Relaxed structures from a DFT study of perovskite SrTiO3 with 3 Ba for Sr in 4 formula units; lowest arrangement found, (111) film at -2% biaxial strain

They can include metastable forms, forms that only their symmetry keeps from distorting, and reference structures, such as a clean host or a free molecule. Many lattices were held, and may come from another functional. Learned potentials proposed many of the starting structures, and made any amorphous part.

A crystal, started in the perovskite structure (Ba3SrTi4O12), relaxed in PBEsol while clamped as a (111) film:
{"group": "Pm", "cell": {"a": 5.613, "b": 5.496, "c": 7.852, "beta": 91.65}, "sites": [["Ba", "1a", 0.0116, 0, 0.4902], ["Ba", "1b", 0.511, 0.5, 0.4904], ["Ba", "1b", 0.5111, 0.5, 0.9909], ["O", "1a", 0.4982, 0, 0.9951], ["O", "1a", 0.503, 0, 0.4963], ["O", "1b", 0.0024, 0.5, 0.995], ["O", "1b", 0.0026, 0.5, 0.4961], ["O", "2c", 0.2492, 0.2486, 0.2409], ["O", "2c", 0.2494, 0.2488, 0.7485], ["O", "2c", 0.7525, 0.2481, 0.2419], ["O", "2c", 0.754, 0.247, 0.7492], ["Sr", "1a", 0.0177, 0, 0.9883], ["Ti", "1a", 0.5183, 0, 0.2349], ["Ti", "1a", 0.5206, 0, 0.7393], ["Ti", "1b", 0.0176, 0.5, 0.2345], ["Ti", "1b", 0.0193, 0.5, 0.739]]}

A crystal, started in the perovskite structure (Ba3SrTi4O12), relaxed in r2SCAN+rVV10 while clamped as a (111) film:
{"group": "Pm", "cell": {"a": 5.627, "b": 5.513, "c": 7.874, "beta": 91.6}, "sites": [["Ba", "1a", 0.0113, 0, 0.4904], ["Ba", "1b", 0.5107, 0.5, 0.9909], ["Ba", "1b", 0.5107, 0.5, 0.4906], ["O", "1a", 0.4988, 0, 0.9954], ["O", "1a", 0.5034, 0, 0.4967], ["O", "1b", 0.0025, 0.5, 0.9953], ["O", "1b", 0.0029, 0.5, 0.4966], ["O", "2c", 0.2489, 0.2489, 0.2405], ["O", "2c", 0.249, 0.2491, 0.7487], ["O", "2c", 0.7527, 0.2474, 0.2414], ["O", "2c", 0.7539, 0.2463, 0.7494], ["Sr", "1a", 0.0164, 0, 0.9888], ["Ti", "1a", 0.5188, 0, 0.2344], ["Ti", "1a", 0.521, 0, 0.7393], ["Ti", "1b", 0.018, 0.5, 0.234], ["Ti", "1b", 0.0198, 0.5, 0.739]]}

A crystal, started in the perovskite structure (Ba3SrTi4O12), relaxed in LDA while clamped as a (111) film:
{"group": "Pm", "cell": {"a": 5.556, "b": 5.439, "c": 7.772, "beta": 91.67}, "sites": [["Ba", "1a", 0.0093, 0, 0.4915], ["Ba", "1b", 0.5091, 0.5, 0.4916], ["Ba", "1b", 0.5091, 0.5, 0.9919], ["O", "1a", 0.5021, 0, 0.9936], ["O", "1a", 0.505, 0, 0.4941], ["O", "1b", 0.0047, 0.5, 0.9935], ["O", "1b", 0.0047, 0.5, 0.494], ["O", "2c", 0.2522, 0.2478, 0.2395], ["O", "2c", 0.2522, 0.2482, 0.7472], ["O", "2c", 0.756, 0.2483, 0.2404], ["O", "2c", 0.7567, 0.2474, 0.7481], ["Sr", "1a", 0.0126, 0, 0.9906], ["Ti", "1a", 0.5117, 0, 0.238], ["Ti", "1a", 0.5149, 0, 0.7423], ["Ti", "1b", 0.0114, 0.5, 0.2377], ["Ti", "1b", 0.0142, 0.5, 0.7422]]}
